Relaxed surfaces of Ti5CuSb3 (P63/mcm)

Miller indices refer to the conventional cell with roughly a = 8.2 Å, c = 5.5 Å. A slab's termination, or an adsorbate's site, needn't be the most stable one. Unless it was free, the lattice is the bulk crystal's, which may come from another functional.

A (10-10) slab (4 Cu, 12 Sb and 20 Ti atoms), relaxed in r2SCAN:
36
Lattice="5.4762 0 0 0 8.1454 0 0 0 27.1573" pbc="T T F"
Sb 1.369 2.387 7.2
Sb 4.107 5.758 7.2
Ti 0 0 7.878
Ti 2.738 0 7.878
Ti 4.107 2.99 8.135
Ti 1.369 5.156 8.135
Ti 1.369 1.889 10.033
Cu 0 4.073 9.986
Cu 2.738 4.073 9.986
Ti 4.107 6.256 10.033
Sb 4.107 0.996 10.097
Sb 1.369 7.15 10.097
Ti 4.107 3.026 11.94
Ti 1.369 5.12 11.94
Ti 0 0 12.423
Ti 2.738 0 12.423
Sb 1.369 2.493 12.755
Sb 4.107 5.653 12.755
Sb 4.107 1.58 14.403
Sb 1.369 6.565 14.403
Ti 0 4.073 14.734
Ti 2.738 4.073 14.734
Ti 1.369 1.047 15.217
Ti 4.107 7.098 15.217
Ti 4.107 2.183 17.124
Sb 1.369 3.077 17.061
Sb 4.107 5.068 17.061
Ti 1.369 5.962 17.124
Cu 0 0 17.171
Cu 2.738 0 17.171
Ti 1.369 1.083 19.022
Ti 4.107 7.062 19.022
Ti 0 4.073 19.279
Ti 2.738 4.073 19.279
Sb 4.107 1.685 19.958
Sb 1.369 6.46 19.958

A (0001) slab (8 Cu, 24 Sb and 40 Ti atoms), relaxed in r2SCAN:
72
Lattice="8.1454 0 0 0 14.1083 0 0 0 25.6525" pbc="T T F"
Ti 8.136 4.713 7.616
Cu 4.083 7.055 7.619
Ti 4.083 11.747 7.62
Sb 3.169 0.075 8.441
Sb 6.517 2.676 8.443
Sb 6.653 11.356 8.446
Sb 2.545 4.261 8.466
Sb 7.215 7.135 8.473
Sb 2.41 9.766 8.469
Ti 1.032 1.865 8.941
Ti 5.217 5.182 8.915
Ti 1.895 6.983 8.916
Ti 5.093 8.999 8.915
Ti 1.128 12.295 8.94
Ti 6.001 14.053 8.935
Ti 4.079 2.348 10.007
Ti 8.14 9.409 10.011
Ti 8.141 4.696 10.11
Ti 4.078 11.763 10.107
Cu 4.083 7.055 10.171
Cu 8.138 14.106 10.153
Ti 7.054 1.924 11.41
Ti 2.956 5.147 11.397
Ti 6.28 7.045 11.415
Ti 2.974 8.967 11.402
Ti 7.034 12.199 11.416
Ti 2.212 14.096 11.402
Sb 5.021 0.027 11.494
Sb 1.588 2.692 11.498
Sb 5.612 4.337 11.491
Sb 0.945 7.076 11.49
Sb 5.653 9.752 11.49
Sb 1.544 11.387 11.497
Cu 0.001 0.001 12.784
Ti 4.075 2.354 12.84
Ti 8.144 4.7 12.813
Ti 8.144 9.402 12.836
Ti 4.074 11.761 12.817
Cu 4.071 7.053 12.869
Ti 5.938 0.009 14.237
Sb 6.606 2.717 14.162
Sb 2.484 4.362 14.154
Ti 5.164 5.131 14.242
Sb 7.197 7.027 14.159
Ti 5.184 8.963 14.237
Sb 2.529 9.776 14.156
Sb 6.565 11.411 14.163
Sb 3.127 14.087 14.162
Ti 1.117 1.907 14.255
Ti 1.861 7.066 14.25
Ti 1.099 12.195 14.25
Cu 8.135 -0.001 15.481
Ti 4.077 2.358 15.542
Cu 4.08 7.056 15.499
Ti 8.14 9.399 15.545
Ti 8.139 4.706 15.646
Ti 4.078 11.753 15.641
Ti 2.178 0.071 16.736
Ti 7.001 1.872 16.738
Ti 3.041 5.189 16.712
Ti 6.217 7.109 16.717
Ti 2.944 8.867 16.713
Ti 7.125 12.163 16.738
Sb 1.527 2.793 17.187
Sb 5.701 4.378 17.209
Sb 0.904 6.979 17.212
Sb 5.565 9.807 17.207
Sb 1.663 11.396 17.183
Sb 5.003 14.027 17.179
Cu 8.135 -0.001 18.033
Ti 4.082 2.341 18.037
Ti 8.135 9.416 18.033

A (11-20) slab (6 Cu, 18 Sb and 30 Ti atoms), relaxed in r2SCAN:
54
Lattice="5.4762 0 0 0 14.1083 0 0 0 29.0844" pbc="T T F"
Sb 1.369 0 7.763
Ti 4.107 0 8.469
Sb 4.107 2.929 8.816
Sb 4.107 11.18 8.816
Ti 1.369 2.203 9.444
Ti 1.369 11.905 9.444
Cu 0.139 0 10.371
Cu 2.6 0 10.371
Ti 2.747 4.615 10.627
Ti 5.468 4.615 10.627
Ti 2.747 9.493 10.627
Ti 5.468 9.493 10.627
Sb 1.369 7.054 10.958
Ti 4.107 1.86 11.481
Ti 4.107 12.248 11.481
Sb 1.369 2.683 12.104
Sb 1.369 11.425 12.104
Ti 4.107 7.054 12.21
Ti 1.369 0 12.683
Sb 4.107 4.394 13.071
Sb 4.107 9.714 13.071
Ti 1.369 5.277 13.298
Ti 1.369 8.832 13.298
Sb 4.107 0 13.57
Ti 0 2.338 14.542
Ti 2.738 2.338 14.542
Cu 0 7.054 14.542
Cu 2.738 7.054 14.542
Ti 0 11.771 14.542
Ti 2.738 11.771 14.542
Sb 1.369 0 15.514
Ti 4.107 5.277 15.787
Ti 4.107 8.832 15.787
Sb 1.369 4.394 16.014
Sb 1.369 9.714 16.014
Ti 4.107 0 16.401
Ti 1.369 7.054 16.874
Sb 4.107 2.683 16.98
Sb 4.107 11.425 16.98
Ti 1.369 1.86 17.603
Ti 1.369 12.248 17.603
Sb 4.107 7.054 18.126
Ti 0.008 4.615 18.458
Ti 2.73 4.615 18.458
Ti 0.008 9.493 18.458
Ti 2.73 9.493 18.458
Cu 2.877 0 18.713
Cu 5.338 0 18.713
Ti 4.107 2.203 19.641
Ti 4.107 11.905 19.641
Sb 1.369 2.929 20.269
Sb 1.369 11.18 20.269
Ti 1.369 0 20.615
Sb 4.107 0 21.321

A (11-22) slab (10 Cu, 30 Sb and 50 Ti atoms), relaxed in r2SCAN with the first 24 atoms held:
90
Lattice="9.8151 0 0 0 14.1083 0 0 0 24.9979" pbc="T T F"
Ti 1.342 5.17 10.756
Sb 6.138 7.054 10.831
Ti 1.342 8.938 10.756
Sb 9.463 0 11.895
Ti 4.444 1.884 11.97
Ti 4.444 12.224 11.97
Sb 8.96 4.353 12.233
Sb 8.96 9.756 12.233
Ti 3.773 7.054 12.421
Cu 6.111 0 12.499
Ti 1.203 2.351 12.499
Ti 6.111 4.703 12.499
Cu 1.203 7.054 12.499
Ti 6.111 9.406 12.499
Ti 1.203 11.757 12.499
Ti 8.449 7.054 12.577
Sb 3.261 4.353 12.765
Sb 3.261 9.756 12.765
Ti 7.778 1.884 13.028
Ti 7.778 12.224 13.028
Sb 2.758 0 13.103
Ti 1.064 5.17 14.242
Sb 6.084 7.054 14.167
Ti 1.064 8.938 14.242
Sb 6.12 0 7.335
Sb 5.8 4.443 7.499
Sb 5.8 9.666 7.499
Cu 3.48 0 7.8
Ti 1.576 1.765 7.76
Ti 1.576 12.344 7.76
Sb 0.165 4.283 7.902
Cu 7.965 7.054 7.91
Sb 0.165 9.825 7.902
Ti 7.772 2.345 8.034
Ti 7.772 11.763 8.034
Ti 3.02 4.587 8.101
Ti 3.02 9.521 8.101
Ti 0.69 7.054 8.225
Ti 5.401 7.054 8.212
Sb 9.38 0 8.313
Ti 4.676 2.093 8.631
Ti 4.676 12.015 8.631
Sb 3.027 7.054 9.536
Ti 7.857 5.161 9.576
Ti 7.857 8.947 9.576
Ti 1.983 0 10.107
Ti 7.175 0 10.12
Sb 2.51 2.734 10.107
Sb 2.51 11.374 10.107
Cu 4.628 0 10.197
Ti 9.472 2.324 10.158
Ti 4.581 4.722 10.222
Ti 4.581 9.387 10.222
Ti 9.472 11.785 10.158
Cu 9.471 7.054 10.339
Sb 6.654 2.726 10.524
Sb 6.654 11.382 10.524
Sb 5.568 2.726 14.474
Sb 5.568 11.382 14.474
Cu 2.75 7.054 14.659
Cu 7.594 0 14.801
Ti 2.749 2.324 14.84
Ti 7.641 4.722 14.776
Ti 7.641 9.387 14.776
Ti 2.749 11.785 14.84
Ti 0.423 0 14.891
Ti 5.047 0 14.877
Sb 9.712 2.734 14.891
Sb 9.712 11.374 14.891
Ti 4.365 5.161 15.422
Ti 4.365 8.947 15.422
Sb 9.194 7.054 15.462
Ti 7.545 2.093 16.367
Ti 7.545 12.015 16.367
Sb 2.841 0 16.685
Ti 1.716 7.054 16.773
Ti 6.821 7.054 16.786
Ti 9.202 4.587 16.897
Ti 9.202 9.521 16.897
Ti 4.45 2.345 16.963
Ti 4.45 11.763 16.963
Sb 2.242 4.283 17.096
Cu 4.256 7.054 17.088
Sb 2.242 9.825 17.096
Cu 8.741 0 17.198
Ti 0.83 1.765 17.238
Ti 0.83 12.344 17.238
Sb 6.421 4.443 17.499
Sb 6.421 9.666 17.499
Sb 6.101 0 17.663
